Relaxed structures from a DFT study of the aqueous cleavage of the Si-N bond of Si(NH2)2F-NHSiH3 (a cluster model of silicon nitride) by HF; 1 further explicit water

They can include metastable forms and fragments. Learned potentials proposed many of the starting structures.

The reactants' complex (2 F, 11 H, 3 N, 1 O and 2 Si atoms, singlet), relaxed in B3LYP-D4 in a continuum of water:
19
pbc="F F F"
N -1.191 -1.256 0.961
Si -0.732 -0.558 -0.638
N -0.468 -1.65 -1.885
F -2.113 0.204 -0.986
N 0.6 0.429 -0.369
Si 1.892 0.859 -1.457
F -1.576 0.539 2.652
O 0.639 1.818 2.252
H -2.043 -1.828 0.911
H -1.381 -0.458 1.737
H 0.39 -2.193 -1.956
H 0.646 0.916 0.543
H 0.44 2.756 2.113
H 2.771 1.804 -0.729
H 1.382 1.507 -2.692
H 2.675 -0.335 -1.862
H -0.457 -1.868 1.34
H -0.239 1.392 2.465
H -1.234 -2.077 -2.4

The products' complex (2 F, 11 H, 3 N, 1 O and 2 Si atoms, singlet), relaxed in B3LYP-D4 in a continuum of water:
19
pbc="F F F"
N -0.534 -1.015 -2.649
Si 0.716 -0.464 -1.203
N 0.854 1.068 -1.944
F 1.66 -1.716 -1.73
N -0.126 -0.421 2.597
Si -0.697 1.208 2.835
F 1.854 -0.074 -0.008
O -0.467 -0.93 -0.143
H -0.12 -0.95 -3.584
H -0.827 -1.988 -2.524
H 1.426 1.804 -1.541
H 0.324 1.383 -2.75
H -0.642 -1.152 3.092
H 0.08 2.095 1.937
H -0.563 1.717 4.228
H -2.133 1.234 2.465
H -1.392 -0.454 -2.662
H 0.872 -0.573 2.759
H -0.287 -0.772 0.823

An intermediate (2 F, 11 H, 3 N, 1 O and 2 Si atoms, singlet), relaxed in B3LYP-D4 in a continuum of water:
19
pbc="F F F"
N -1.069 1.635 0.902
Si -1.004 -0.042 -0.178
N -0.525 0.901 -1.549
F -2.614 -0.174 0.161
N 0.102 -0.727 0.954
Si 0.832 -2.293 0.857
F -1.036 -1.481 -1.087
O 2.338 1.069 -1.397
H -1.359 1.455 1.869
H -0.166 2.118 0.951
H -0.638 0.477 -2.468
H -0.734 1.897 -1.599
H 0.414 -0.165 1.744
H 1.627 -2.49 -0.383
H -0.149 -3.406 0.942
H 1.755 -2.408 2.017
H -1.742 2.31 0.525
H 2.619 0.338 -0.827
H 1.351 0.986 -1.434

An intermediate (2 F, 11 H, 3 N, 1 O and 2 Si atoms, singlet), relaxed in B3LYP-D4 in a continuum of water:
19
pbc="F F F"
N -1.594 -1.17 -0.875
Si 0.219 -0.694 -0.275
N 2.112 -0.432 0.198
F 0.725 -0.844 -1.911
N -0.07 1.056 -0.48
Si -0.634 2.191 0.665
F 0.506 -2.395 -0.097
O -0.279 -0.598 1.382
H -1.77 -2.179 -0.853
H -2.302 -0.727 -0.285
H 2.595 -1.309 0.412
H 2.204 0.17 1.02
H 0.124 1.429 -1.406
H -1.997 1.906 1.201
H 0.246 2.359 1.858
H -0.708 3.523 -0.003
H -1.767 -0.857 -1.835
H 2.631 0.019 -0.561
H -0.243 -1.446 1.843

An intermediate (2 F, 11 H, 3 N, 1 O and 2 Si atoms, singlet), relaxed in B3LYP-D4 in a continuum of water:
19
pbc="F F F"
N -0.301 -1.333 1.403
Si 0.375 -0.136 -0.033
N -0.434 -1.194 -1.222
F 1.01 0.841 -1.29
N -0.436 1.21 0.678
Si -0.447 2.838 0.088
F 0.953 -3.137 -1.848
O 1.892 -0.639 0.463
H -1.323 -1.353 1.482
H 0.003 -2.302 1.266
H -0.613 -0.714 -2.108
H -1.325 -1.595 -0.919
H -0.973 1.066 1.531
H 0.902 3.459 0.058
H -1.027 2.96 -1.274
H -1.294 3.626 1.022
H 0.057 -1.049 2.321
H 0.359 -2.29 -1.569
H 2.62 -0.258 -0.049

An intermediate (2 F, 11 H, 3 N, 1 O and 2 Si atoms, singlet), relaxed in B3LYP-D4 in a continuum of water:
19
pbc="F F F"
N 0.777 1.606 0.917
Si 0.597 -0.23 0.236
N 0.669 -2.076 -0.401
F 2.171 -0.078 -0.228
N -0.624 0.204 -0.896
Si -1.489 1.667 -1.251
F -0.686 -2.986 1.768
O 0.3 -0.715 1.773
H 1.071 2.302 0.224
H 1.505 1.611 1.64
H 1.603 -2.47 -0.25
H 0.459 -2.217 -1.394
H -0.959 -0.568 -1.473
H -2.462 1.36 -2.324
H -2.21 2.187 -0.06
H -0.574 2.748 -1.704
H -0.065 1.966 1.38
H 0.021 -2.654 0.176
H -0.103 -1.656 1.867

An intermediate (2 F, 11 H, 3 N, 1 O and 2 Si atoms, singlet), relaxed in B3LYP-D4 in a continuum of water:
19
pbc="F F F"
N 1.625 -0.207 0.68
Si -0.092 0.236 0.57
N 0.086 1.71 1.85
F 0.265 1.363 -0.686
N -0.519 -1.121 -0.865
Si -0.197 -0.659 -2.568
F -1.753 0.705 0.408
O -0.513 -0.889 1.819
H 2.196 -0.047 -0.146
H 1.835 -1.13 1.054
H -0.816 2.073 2.17
H 0.6 2.498 1.447
H 0.006 -1.969 -0.623
H -1.1 0.446 -2.94
H -0.496 -1.84 -3.414
H 1.231 -0.315 -2.706
H -1.507 -1.381 -0.754
H 0.606 1.408 2.678
H -1.457 -0.882 2.026

An intermediate (2 F, 11 H, 3 N, 1 O and 2 Si atoms, singlet), relaxed in B3LYP-D4 in a continuum of water:
19
pbc="F F F"
N 0.246 1.694 -0.812
Si -0.853 0.674 0.063
N -1.338 0.78 1.695
F -2.218 1.486 -0.51
N 0.771 -0.438 0.663
Si 0.488 -2.187 1
F -1.268 -0.693 -0.774
O 0.967 0.351 -3.225
H 1.187 1.843 -0.451
H 0.682 0.808 -2.392
H -2.163 1.311 1.957
H -0.795 0.487 2.5
H 1.21 0.023 1.47
H -0.802 -2.33 1.699
H 1.592 -2.666 1.862
H 0.504 -2.893 -0.295
H -0.136 2.585 -1.126
H 0.452 -0.469 -3.238
H 1.473 -0.367 -0.084
